Relaxed structures from a DFT study of these cases:
- Si on Al's site in Ru2Al3 (I4/mmm)
- Si on Ru's site in Ru2Al3 (I4/mmm)

They can include metastable forms and reference structures, such as a clean host or a free molecule. Learned potentials proposed many of the starting structures, and made any amorphous part.

A periodic cell (Al146Ru98Si), relaxed in r2SCAN:
245
Lattice="0 0 -14.2891 -10.7692 -10.7692 7.1445 -10.7692 10.7692 7.1445" pbc="T T T"
Ru -1.512 -1.512 -12.811
Ru -1.512 1.512 -12.811
Al -3.069 -3.069 -11.523
Al -3.067 0 -11.523
Al 0 0 -11.501
Al -3.069 3.069 -11.523
Al -4.614 -4.614 -9.917
Al -4.614 -1.538 -9.917
Al -1.537 -1.537 -9.907
Al -4.614 1.538 -9.917
Al -1.537 1.537 -9.907
Al -4.614 4.614 -9.917
Ru -6.156 -6.156 -8.658
Ru -6.153 -3.078 -8.657
Ru -3.076 -3.076 -8.657
Ru -6.153 0 -8.657
Ru -3.076 0 -8.656
Ru 0 0 -8.652
Ru -6.153 3.078 -8.657
Ru -3.076 3.076 -8.657
Ru -6.156 6.156 -8.658
Al -7.696 -7.696 -7.145
Al -7.691 -4.617 -7.145
Al -4.616 -4.616 -7.145
Al -7.692 -1.539 -7.145
Al -4.616 -1.539 -7.145
Al -1.54 -1.54 -7.145
Al -7.692 1.539 -7.145
Al -4.616 1.539 -7.145
Al -1.54 1.54 -7.145
Al -7.691 4.617 -7.145
Al -4.616 4.616 -7.145
Al -7.696 7.696 -7.145
Ru -9.257 -9.257 -5.666
Ru -9.257 9.257 -5.666
Ru -12.308 -6.158 -5.632
Ru -9.231 -6.158 -5.632
Ru -6.156 -6.156 -5.631
Ru -12.308 -3.079 -5.633
Ru -9.23 -3.079 -5.633
Ru -6.153 -3.078 -5.632
Ru -3.076 -3.076 -5.632
Ru -12.308 0 -5.633
Ru -9.23 0 -5.633
Ru -6.153 0 -5.632
Ru -3.076 0 -5.633
Ru 0 0 -5.637
Ru -12.308 3.079 -5.633
Ru -9.23 3.079 -5.633
Ru -6.153 3.078 -5.632
Ru -3.076 3.076 -5.632
Ru -12.308 6.158 -5.632
Ru -9.231 6.158 -5.632
Ru -6.156 6.156 -5.631
Al -10.769 -7.702 -4.378
Al -7.701 -7.701 -4.379
Al -13.847 -4.616 -4.373
Al -10.769 -4.616 -4.373
Al -7.691 -4.616 -4.373
Al -4.614 -4.614 -4.372
Al -13.846 -1.539 -4.374
Al -10.769 -1.539 -4.374
Al -7.692 -1.539 -4.374
Al -4.614 -1.538 -4.372
Al -1.537 -1.537 -4.382
Al -13.846 1.539 -4.374
Al -10.769 1.539 -4.374
Al -7.692 1.539 -4.374
Al -4.614 1.538 -4.372
Al -1.537 1.537 -4.382
Al -13.847 4.616 -4.373
Al -10.769 4.616 -4.373
Al -7.691 4.616 -4.373
Al -4.614 4.614 -4.372
Al -10.769 7.702 -4.378
Al -7.701 7.701 -4.379
Al -9.232 -9.232 -2.762
Al -12.308 -6.155 -2.773
Al -9.231 -6.155 -2.773
Al -6.155 -6.155 -2.772
Al -15.385 -3.078 -2.771
Al -12.308 -3.077 -2.77
Al -9.23 -3.077 -2.77
Al -6.154 -3.078 -2.771
Al -3.069 -3.069 -2.766
Al -15.386 0 -2.772
Al -12.308 0 -2.77
Al -9.23 0 -2.77
Al -6.153 0 -2.772
Al -3.067 0 -2.766
Al 0 0 -2.788
Al -15.385 3.078 -2.771
Al -12.308 3.077 -2.77
Al -9.23 3.077 -2.77
Al -6.154 3.078 -2.771
Al -3.069 3.069 -2.766
Al -12.308 6.155 -2.773
Al -9.231 6.155 -2.773
Al -6.155 6.155 -2.772
Al -9.232 9.232 -2.762
Ru -10.769 -7.693 -1.512
Ru -7.693 -7.693 -1.513
Ru -13.847 -4.616 -1.512
Ru -10.769 -4.617 -1.513
Ru -7.692 -4.616 -1.512
Ru -4.613 -4.613 -1.513
Ru -16.928 -1.539 -1.513
Ru -13.849 -1.539 -1.512
Ru -10.769 -1.539 -1.512
Ru -7.69 -1.539 -1.512
Ru -4.611 -1.539 -1.513
Ru -1.512 -1.512 -1.478
Ru -16.928 1.539 -1.513
Ru -13.849 1.539 -1.512
Ru -10.769 1.539 -1.512
Ru -7.69 1.539 -1.512
Ru -4.611 1.539 -1.513
Ru -1.512 1.512 -1.478
Ru -13.847 4.616 -1.512
Ru -10.769 4.617 -1.513
Ru -7.692 4.616 -1.512
Ru -4.613 4.613 -1.513
Ru -10.769 7.693 -1.512
Ru -7.693 7.693 -1.513
Al -9.229 -9.229 0
Al -12.308 -6.154 0
Al -9.23 -6.154 0
Al -6.153 -6.153 0
Al -15.386 -3.078 0
Al -12.308 -3.078 0
Al -9.23 -3.078 0
Al -6.152 -3.078 0
Al -3.073 -3.073 0
Al -18.427 0 0
Al -15.385 0 0
Al -12.308 0 0
Al -9.23 0 0
Al -6.154 0 0
Al -3.111 0 0
Si 0 0 0
Al -15.386 3.078 0
Al -12.308 3.078 0
Al -9.23 3.078 0
Al -6.152 3.078 0
Al -3.073 3.073 0
Al -12.308 6.154 0
Al -9.23 6.154 0
Al -6.153 6.153 0
Al -9.229 9.229 0
Ru -10.769 -7.693 1.512
Ru -7.693 -7.693 1.513
Ru -13.847 -4.616 1.512
Ru -10.769 -4.617 1.513
Ru -7.692 -4.616 1.512
Ru -4.613 -4.613 1.513
Ru -16.928 -1.539 1.513
Ru -13.849 -1.539 1.512
Ru -10.769 -1.539 1.512
Ru -7.69 -1.539 1.512
Ru -4.611 -1.539 1.513
Ru -16.928 1.539 1.513
Ru -13.849 1.539 1.512
Ru -10.769 1.539 1.512
Ru -7.69 1.539 1.512
Ru -4.611 1.539 1.513
Ru -13.847 4.616 1.512
Ru -10.769 4.617 1.513
Ru -7.692 4.616 1.512
Ru -4.613 4.613 1.513
Ru -10.769 7.693 1.512
Ru -7.693 7.693 1.513
Al -9.232 -9.232 2.762
Al -12.308 -6.155 2.773
Al -9.231 -6.155 2.773
Al -6.155 -6.155 2.772
Al -15.385 -3.078 2.771
Al -12.308 -3.077 2.77
Al -9.23 -3.077 2.77
Al -6.154 -3.078 2.771
Al -18.471 0 2.766
Al -15.386 0 2.772
Al -12.308 0 2.77
Al -9.23 0 2.77
Al -6.153 0 2.772
Al -15.385 3.078 2.771
Al -12.308 3.077 2.77
Al -9.23 3.077 2.77
Al -6.154 3.078 2.771
Al -12.308 6.155 2.773
Al -9.231 6.155 2.773
Al -6.155 6.155 2.772
Al -9.232 9.232 2.762
Al -10.769 -7.702 4.378
Al -7.701 -7.701 4.379
Al -13.847 -4.616 4.373
Al -10.769 -4.616 4.373
Al -7.691 -4.616 4.373
Al -16.925 -1.538 4.372
Al -13.846 -1.539 4.374
Al -10.769 -1.539 4.374
Al -7.692 -1.539 4.374
Al -16.925 1.538 4.372
Al -13.846 1.539 4.374
Al -10.769 1.539 4.374
Al -7.692 1.539 4.374
Al -13.847 4.616 4.373
Al -10.769 4.616 4.373
Al -7.691 4.616 4.373
Al -10.769 7.702 4.378
Al -7.701 7.701 4.379
Ru -12.308 -6.158 5.632
Ru -9.231 -6.158 5.632
Ru -15.385 -3.078 5.632
Ru -12.308 -3.079 5.633
Ru -9.23 -3.079 5.633
Ru -18.462 0 5.633
Ru -15.386 0 5.632
Ru -12.308 0 5.633
Ru -9.23 0 5.633
Ru -15.385 3.078 5.632
Ru -12.308 3.079 5.633
Ru -9.23 3.079 5.633
Ru -12.308 6.158 5.632
Ru -9.231 6.158 5.632
Ru -9.257 -9.257 5.666
Ru -9.257 9.257 5.666
Al -10.769 -7.658 7.145
Al -13.847 -4.617 7.145
Al -10.769 -4.615 7.145
Al -16.923 -1.539 7.145
Al -13.847 -1.539 7.145
Al -10.769 -1.539 7.145
Al -16.923 1.539 7.145
Al -13.847 1.539 7.145
Al -10.769 1.539 7.145
Al -13.847 4.617 7.145
Al -10.769 4.615 7.145
Al -10.769 7.658 7.145
Ru -15.385 -3.078 8.657
Ru -18.462 0 8.656
Ru -15.386 0 8.657
Ru -15.385 3.078 8.657
Al -16.925 -1.538 9.917
Al -16.925 1.538 9.917
Al -18.471 0 11.523

A periodic cell (Al146Ru98Si), relaxed in r2SCAN:
245
Lattice="0 0 -14.2891 -10.7692 -10.7692 7.1445 -10.7692 10.7692 7.1445" pbc="T T T"
Ru -1.538 -1.539 -12.797
Ru -1.538 1.535 -12.78
Al -3.074 -0.003 -11.521
Al -3.074 3.074 -11.519
Al -4.612 -4.613 -9.915
Al -4.612 -1.54 -9.915
Al -4.613 1.537 -9.915
Al -1.536 1.535 -9.915
Al -4.614 4.613 -9.915
Ru -6.152 -6.153 -8.656
Ru -6.153 -3.077 -8.656
Ru -6.152 -0.001 -8.656
Ru -3.075 -0.002 -8.655
Ru -6.154 3.078 -8.656
Ru -3.076 3.076 -8.656
Ru -6.16 6.152 -8.655
Ru -3.076 -3.077 -8.65
Ru 0 -0.001 -8.65
Al -7.697 7.692 -7.158
Al -7.692 -7.693 -7.144
Al -7.693 -4.616 -7.145
Al -4.614 -4.616 -7.144
Al -7.693 -1.538 -7.145
Al -4.614 -1.538 -7.144
Al -7.692 1.539 -7.144
Al -4.615 1.538 -7.145
Al -1.539 1.538 -7.144
Al -7.694 4.617 -7.148
Al -4.616 4.615 -7.144
Al -10.769 7.692 -7.136
Ru -12.307 6.155 -5.652
Ru -9.232 6.155 -5.652
Ru -9.232 9.23 -5.652
Ru -12.307 -6.155 -5.633
Ru -9.231 -6.155 -5.633
Ru -6.156 -6.156 -5.635
Ru -12.308 -3.077 -5.633
Ru -9.231 -3.077 -5.633
Ru -6.154 -3.077 -5.634
Ru -3.076 -3.077 -5.617
Ru -12.307 0.001 -5.633
Ru -9.231 0.001 -5.633
Ru -6.156 0.002 -5.635
Ru -3.076 -0.001 -5.631
Ru 0 -0.001 -5.617
Ru -12.307 3.08 -5.636
Ru -9.232 3.08 -5.636
Ru -6.155 3.078 -5.633
Ru -3.079 3.079 -5.635
Ru -6.157 6.155 -5.636
Al -10.769 -7.695 -4.374
Al -7.695 -7.695 -4.374
Al -13.846 -4.616 -4.374
Al -10.769 -4.615 -4.374
Al -7.692 -4.616 -4.374
Al -4.623 -4.624 -4.379
Al -13.846 -1.538 -4.374
Al -10.769 -1.538 -4.374
Al -7.692 -1.538 -4.374
Al -4.623 -1.53 -4.379
Al -13.844 1.541 -4.374
Al -10.769 1.541 -4.374
Al -7.695 1.541 -4.374
Al -4.617 1.54 -4.375
Al -1.547 1.546 -4.379
Al -13.843 4.619 -4.376
Al -10.769 4.62 -4.382
Al -7.696 4.619 -4.376
Al -4.618 4.618 -4.374
Al -13.841 7.692 -4.382
Al -10.769 7.692 -4.383
Al -7.697 7.692 -4.382
Al -10.769 10.764 -4.382
Al -9.233 -9.234 -2.77
Al -12.307 -6.155 -2.771
Al -9.231 -6.155 -2.771
Al -6.155 -6.157 -2.77
Al -15.386 -3.077 -2.771
Al -12.308 -3.077 -2.771
Al -9.23 -3.077 -2.771
Al -6.152 -3.077 -2.771
Al -3.113 -3.077 -2.794
Al -15.383 0.003 -2.77
Al -12.307 0.001 -2.771
Al -9.231 0.001 -2.771
Al -6.155 0.003 -2.77
Al -3.078 0.001 -2.775
Al -15.383 3.079 -2.77
Al -12.306 3.08 -2.77
Al -9.233 3.08 -2.77
Al -6.156 3.079 -2.77
Al -3.08 3.078 -2.77
Al -12.303 6.158 -2.762
Al -9.235 6.158 -2.762
Al -6.157 6.156 -2.77
Al -12.303 9.226 -2.762
Al -9.235 9.226 -2.762
Ru -10.769 -7.694 -1.512
Ru -7.693 -7.694 -1.512
Ru -13.849 -4.615 -1.512
Ru -10.769 -4.615 -1.512
Ru -7.69 -4.615 -1.512
Ru -16.929 -1.536 -1.51
Ru -13.849 -1.538 -1.512
Ru -10.769 -1.539 -1.512
Ru -7.69 -1.538 -1.512
Ru -4.61 -1.536 -1.51
Ru -16.924 1.538 -1.512
Ru -13.845 1.54 -1.512
Ru -10.769 1.54 -1.512
Ru -7.693 1.54 -1.512
Ru -4.615 1.538 -1.512
Ru -1.541 1.533 -1.51
Ru -13.844 4.617 -1.51
Ru -10.769 4.617 -1.505
Ru -7.694 4.617 -1.51
Ru -4.617 4.616 -1.512
Ru -10.769 7.692 -1.488
Ru -7.694 7.692 -1.505
Al -9.231 -9.232 0.001
Al -12.308 -6.153 -0.001
Al -9.23 -6.153 -0.001
Al -6.153 -6.154 0
Al -15.386 -3.077 0.001
Al -12.309 -3.077 0
Al -9.23 -3.077 0
Al -6.153 -3.077 0.001
Al -18.463 -0.002 -0.003
Al -15.385 0 0
Al -12.308 0 -0.001
Al -9.23 0 -0.001
Al -6.153 0 0
Al -3.075 -0.002 -0.003
Al -15.384 3.077 0
Al -12.308 3.078 0.001
Al -9.231 3.078 0.001
Al -6.154 3.077 0
Al -3.077 3.077 0
Al -12.303 6.159 0.013
Al -9.236 6.159 0.013
Al -6.155 6.154 0.001
Al -12.303 9.226 0.013
Al -9.236 9.226 0.013
Ru -10.769 -7.692 1.51
Ru -7.69 -7.69 1.51
Ru -13.847 -4.615 1.512
Ru -10.769 -4.616 1.511
Ru -7.691 -4.615 1.512
Ru -16.926 -1.539 1.509
Ru -13.847 -1.539 1.512
Ru -10.769 -1.538 1.511
Ru -7.691 -1.539 1.512
Ru -4.612 -1.539 1.509
Ru -20.001 1.535 1.509
Ru -16.925 1.537 1.511
Ru -13.848 1.536 1.51
Ru -10.769 1.538 1.51
Ru -7.69 1.536 1.51
Ru -4.614 1.537 1.511
Ru -13.846 4.616 1.514
Ru -10.769 4.616 1.527
Ru -7.693 4.616 1.514
Ru -4.613 4.613 1.51
Ru -7.693 7.692 1.527
Ru -10.769 7.692 1.554
Al -9.222 -9.223 2.765
Al -12.308 -6.154 2.77
Al -9.23 -6.154 2.77
Al -6.151 -6.151 2.771
Al -15.387 -3.077 2.77
Al -12.308 -3.077 2.77
Al -9.231 -3.077 2.77
Al -6.152 -3.077 2.77
Al -18.465 -0.003 2.768
Al -15.388 -0.002 2.771
Al -12.308 0 2.77
Al -9.23 0 2.77
Al -6.151 -0.002 2.771
Al -15.386 3.075 2.769
Al -12.316 3.069 2.765
Al -9.222 3.069 2.765
Al -6.152 3.075 2.769
Al -6.146 6.145 2.765
Al -12.304 6.158 2.793
Al -9.235 6.158 2.793
Al -12.304 9.227 2.793
Al -9.235 9.227 2.793
Al -10.769 -10.733 4.351
Al -10.769 -7.694 4.373
Al -7.69 -7.691 4.374
Al -13.847 -4.615 4.374
Al -10.769 -4.616 4.374
Al -7.691 -4.615 4.374
Al -16.926 -1.54 4.375
Al -13.847 -1.539 4.374
Al -10.769 -1.538 4.374
Al -7.691 -1.539 4.374
Al -16.925 1.537 4.374
Al -13.849 1.537 4.374
Al -10.769 1.54 4.373
Al -7.69 1.537 4.374
Al -13.847 4.614 4.37
Al -10.769 4.579 4.351
Al -7.691 4.614 4.37
Si -10.769 7.692 4.386
Ru -12.308 -6.156 5.632
Ru -9.231 -6.156 5.632
Ru -15.386 -3.077 5.633
Ru -12.307 -3.077 5.633
Ru -9.231 -3.077 5.633
Ru -18.464 -0.002 5.634
Ru -15.386 -0.001 5.633
Ru -12.308 0.003 5.632
Ru -9.231 0.003 5.632
Ru -15.384 3.078 5.633
Ru -12.31 3.083 5.634
Ru -9.229 3.083 5.634
Ru -15.379 6.152 5.634
Ru -12.275 6.186 5.576
Ru -9.263 6.186 5.576
Ru -12.275 9.198 5.576
Ru -9.263 9.198 5.576
Al -10.769 -7.694 7.145
Al -13.846 -4.616 7.144
Al -10.769 -4.616 7.144
Al -16.924 -1.538 7.145
Al -13.846 -1.538 7.144
Al -10.769 -1.537 7.144
Al -16.923 1.538 7.144
Al -13.846 1.539 7.145
Al -10.769 1.54 7.145
Al -13.844 4.617 7.141
Al -10.769 4.62 7.132
Al -13.842 7.692 7.132
Al -10.769 10.765 7.132
Ru -15.384 -3.077 8.655
Ru -18.462 -0.001 8.658
Ru -15.382 0.002 8.654
Ru -15.383 3.078 8.656
Ru -15.381 6.155 8.653
Al -16.915 -1.53 9.91
Al -16.921 1.54 9.914
Al -18.425 -3.077 11.495
Al -18.46 0.001 11.515
Ru -19.998 1.533 12.779

A periodic cell (Al147Ru97Si), relaxed in r2SCAN:
245
Lattice="0 0 -14.2891 -10.7692 -10.7692 7.1445 -10.7692 10.7692 7.1445" pbc="T T T"
Ru -1.538 -1.539 -12.776
Ru -1.538 1.538 -12.772
Al -3.078 0.001 -11.508
Al -3.078 3.08 -11.519
Al -4.622 -4.611 -9.923
Al -4.622 -1.543 -9.923
Al -4.626 1.549 -9.926
Al -4.617 4.615 -9.914
Ru -6.15 -3.077 -8.651
Ru -6.153 0.002 -8.66
Ru -3.09 0.013 -8.682
Ru -3.079 3.076 -8.66
Ru -6.154 6.154 -8.653
Ru -6.149 3.072 -8.647
Al -4.62 -1.526 -7.151
Al -1.642 -1.435 -7.185
Al -1.551 1.543 -7.151
Al -10.769 -10.764 -7.138
Al -10.769 -7.69 -7.142
Al -7.693 -7.69 -7.142
Al -7.692 -4.62 -7.147
Al -7.692 -1.534 -7.147
Al -10.769 1.537 -7.142
Al -7.693 1.536 -7.142
Al -4.615 1.538 -7.147
Al -10.769 4.611 -7.138
Al -7.689 4.613 -7.135
Al -10.769 7.692 -7.131
Ru -9.231 -9.231 -5.628
Ru -12.309 -6.152 -5.632
Ru -9.229 -6.152 -5.632
Ru -12.311 -3.077 -5.633
Ru -9.228 -3.077 -5.633
Ru -6.139 -3.077 -5.64
Ru -12.309 -0.002 -5.632
Ru -9.229 -0.002 -5.632
Ru -6.148 -0.003 -5.633
Ru -3.073 -0.004 -5.629
Ru -12.307 3.078 -5.628
Ru -9.231 3.078 -5.628
Ru -6.152 3.075 -5.633
Ru -3.073 3.071 -5.633
Ru -12.307 6.154 -5.632
Ru -9.231 6.154 -5.632
Ru -6.154 6.154 -5.628
Ru -9.231 9.23 -5.632
Al -10.769 -7.688 -4.376
Al -7.691 -7.689 -4.375
Al -13.85 -4.614 -4.374
Al -10.769 -4.614 -4.374
Al -7.688 -4.614 -4.374
Al -4.614 -4.611 -4.369
Al -13.85 -1.54 -4.374
Al -10.769 -1.54 -4.374
Al -7.688 -1.54 -4.374
Al -4.614 -1.543 -4.369
Al -13.847 1.535 -4.375
Al -10.769 1.534 -4.376
Al -7.691 1.535 -4.375
Al -4.62 1.543 -4.378
Al -13.847 4.615 -4.364
Al -10.769 4.618 -4.369
Al -7.691 4.615 -4.364
Al -4.612 4.614 -4.375
Al -13.843 7.692 -4.369
Al -10.769 7.692 -4.423
Al -7.695 7.692 -4.369
Al -10.769 10.767 -4.369
Al -1.577 -1.5 -4.316
Al -12.303 -9.224 -2.778
Al -9.235 -9.224 -2.778
Al -12.308 -6.154 -2.771
Al -9.23 -6.154 -2.771
Al -6.152 -6.155 -2.769
Al -15.385 -3.077 -2.769
Al -12.308 -3.077 -2.77
Al -9.231 -3.077 -2.77
Al -6.153 -3.077 -2.769
Al -3.085 -3.077 -2.761
Al -15.386 0.001 -2.769
Al -12.308 0 -2.771
Al -9.23 0 -2.771
Al -6.152 0.001 -2.769
Al -3.102 0.025 -2.752
Al -15.395 3.067 -2.782
Al -12.303 3.071 -2.778
Al -9.235 3.071 -2.778
Al -6.144 3.067 -2.782
Al -3.078 3.076 -2.769
Al -12.287 6.174 -2.752
Al -9.251 6.174 -2.752
Al -12.287 9.211 -2.752
Al -9.251 9.211 -2.752
Ru -10.769 -7.696 -1.507
Ru -13.848 -4.615 -1.513
Ru -10.769 -4.616 -1.51
Ru -7.69 -4.615 -1.513
Ru -4.615 -4.615 -1.509
Ru -16.923 -1.539 -1.509
Ru -13.848 -1.539 -1.513
Ru -10.769 -1.537 -1.51
Ru -7.69 -1.539 -1.513
Ru -4.615 -1.539 -1.509
Ru -1.543 -1.534 -1.516
Ru -16.918 1.543 -1.502
Ru -13.848 1.539 -1.515
Ru -10.769 1.542 -1.507
Ru -7.69 1.539 -1.515
Ru -4.62 1.543 -1.502
Ru -1.538 1.538 -1.509
Ru -16.922 4.613 -1.515
Ru -13.859 4.602 -1.537
Ru -10.769 4.621 -1.492
Ru -7.679 4.602 -1.537
Ru -4.616 4.613 -1.515
Ru -13.841 7.692 -1.492
Ru -7.698 7.692 -1.492
Ru -10.769 10.764 -1.492
Ru -10.769 7.692 -1.262
Al -15.382 -6.153 0.002
Al -12.312 -6.154 -0.003
Al -9.226 -6.154 -0.003
Al -6.157 -6.153 0.002
Al -18.457 -3.077 0.007
Al -15.383 -3.077 0.003
Al -12.308 -3.077 -0.001
Al -9.23 -3.077 -0.001
Al -6.156 -3.077 0.003
Al -3.082 -3.077 0.007
Al -18.459 0.003 0.01
Al -15.382 -0.001 0.002
Al -12.312 0 -0.003
Al -9.226 0 -0.003
Al -6.157 -0.001 0.002
Al -3.08 0.003 0.01
Al -15.384 3.078 -0.003
Al -12.32 3.073 -0.006
Al -9.219 3.073 -0.006
Al -6.155 3.078 -0.003
Al -12.412 6.05 -0.04
Al -9.127 6.05 -0.04
Al -15.389 6.142 -0.006
Al -6.15 6.142 -0.006
Si -10.769 7.692 1.386
Ru -10.769 -7.707 1.504
Ru -13.844 -4.617 1.512
Ru -10.769 -4.619 1.512
Ru -7.694 -4.617 1.512
Ru -4.615 -4.615 1.517
Ru -16.924 -1.539 1.517
Ru -13.844 -1.537 1.512
Ru -10.769 -1.535 1.512
Ru -7.694 -1.537 1.512
Ru -4.615 -1.539 1.517
Ru -16.921 1.54 1.511
Ru -13.843 1.544 1.511
Ru -7.696 1.544 1.511
Ru -4.617 1.54 1.511
Ru -10.769 1.553 1.504
Ru -16.917 4.619 1.511
Ru -13.842 4.619 1.515
Ru -7.696 4.619 1.515
Ru -4.621 4.619 1.511
Ru -10.769 4.679 1.52
Ru -13.782 7.692 1.52
Ru -7.756 7.692 1.52
Ru -10.769 10.705 1.52
Al -12.303 -9.232 2.776
Al -9.235 -9.232 2.776
Al -12.306 -6.158 2.77
Al -9.232 -6.158 2.77
Al -6.157 -6.155 2.77
Al -15.38 -3.077 2.769
Al -12.306 -3.077 2.771
Al -9.232 -3.077 2.771
Al -6.159 -3.077 2.769
Al -18.461 0.001 2.781
Al -15.382 0.001 2.77
Al -12.306 0.004 2.77
Al -9.232 0.004 2.77
Al -6.157 0.001 2.77
Al -15.389 3.072 2.767
Al -12.303 3.078 2.776
Al -9.235 3.078 2.776
Al -6.149 3.072 2.767
Al -12.346 6.115 2.829
Al -9.192 6.115 2.829
Al -10.769 -10.762 4.384
Al -10.769 -7.693 4.376
Al -7.692 -7.694 4.375
Al -16.917 -4.611 4.366
Al -13.846 -4.616 4.374
Al -10.769 -4.615 4.374
Al -7.693 -4.616 4.374
Al -16.917 -1.543 4.366
Al -13.846 -1.538 4.374
Al -10.769 -1.539 4.374
Al -7.693 -1.538 4.374
Al -16.913 1.549 4.363
Al -13.847 1.54 4.375
Al -10.769 1.539 4.376
Al -7.692 1.54 4.375
Al -13.871 4.591 4.392
Al -10.769 4.608 4.384
Al -7.667 4.591 4.392
Al -10.769 7.692 4.477
Ru -9.231 -9.231 5.636
Ru -12.307 -6.156 5.631
Ru -9.231 -6.156 5.631
Ru -15.388 -3.077 5.638
Ru -12.309 -3.077 5.634
Ru -9.23 -3.077 5.634
Ru -18.448 0.013 5.607
Ru -15.385 0.002 5.629
Ru -12.307 0.002 5.631
Ru -9.231 0.002 5.631
Ru -18.459 3.076 5.629
Ru -15.389 3.072 5.642
Ru -12.307 3.077 5.636
Ru -9.231 3.077 5.636
Ru -12.312 6.149 5.628
Ru -9.226 6.149 5.628
Al -13.845 -7.69 7.147
Al -13.846 -4.62 7.142
Al -10.769 -4.616 7.144
Al -16.919 -1.526 7.139
Al -13.846 -1.534 7.142
Al -10.769 -1.538 7.144
Al -19.896 -1.435 7.104
Al -19.988 1.543 7.139
Al -16.924 1.538 7.142
Al -13.845 1.536 7.147
Al -13.849 4.613 7.154
Ru -15.399 -3.077 8.649
Ru -18.466 -0.004 8.66
Ru -15.39 -0.003 8.656
Ru -18.465 3.071 8.656
Ru -15.386 3.075 8.656
Al -16.924 -4.611 9.92
Al -16.924 -1.543 9.92
Al -16.918 1.543 9.911
Al -19.961 -1.5 9.973
Al -18.454 -3.077 11.528
Al -18.437 0.025 11.537
Ru -19.995 -1.534 12.773
